Relaxed surfaces of MoC2Re3 (P-6m2)

Miller indices refer to the conventional cell with roughly a = 2.8 Å, c = 9.9 Å. A slab's termination, or an adsorbate's site, needn't be the most stable one. Unless it was free, the lattice is the bulk crystal's, which may come from another functional.

A (0001) slab with Re3 beyond the crystal's formula (C2MoRe6), relaxed in r2SCAN:
9
Lattice="2.851 0 0 -1.4255 2.4691 0 0 0 28.8721" pbc="T T F"
Re 0 0 7.354
Re 0 1.646 9.405
Re 0 0 11.627
C 0 1.646 12.969
Mo 0 0 14.436
C 0 1.646 15.903
Re 0 0 17.245
Re 0 1.646 19.467
Re 0 0 21.518

A (0001) slab with Re beyond the crystal's formula (C2MoRe4), relaxed in r2SCAN:
7
Lattice="2.851 0 0 -1.4255 2.4691 0 0 0 24.5327" pbc="T T F"
Re 0 1.646 7.401
Re 0 0 9.449
C 0 1.646 10.834
Mo 0 0 12.266
C 0 1.646 13.698
Re 0 0 15.083
Re 0 1.646 17.132

A (0001) slab with Mo beyond the crystal's formula (C2Mo2Re3), relaxed in r2SCAN:
7
Lattice="2.851 0 0 -1.4255 2.4691 0 0 0 24.5327" pbc="T T F"
Mo 0 0 7.346
C 0 1.646 8.723
Re 0 0 10.096
Re 0 1.646 12.266
Re 0 0 14.437
C 0 1.646 15.81
Mo 0 0 17.187
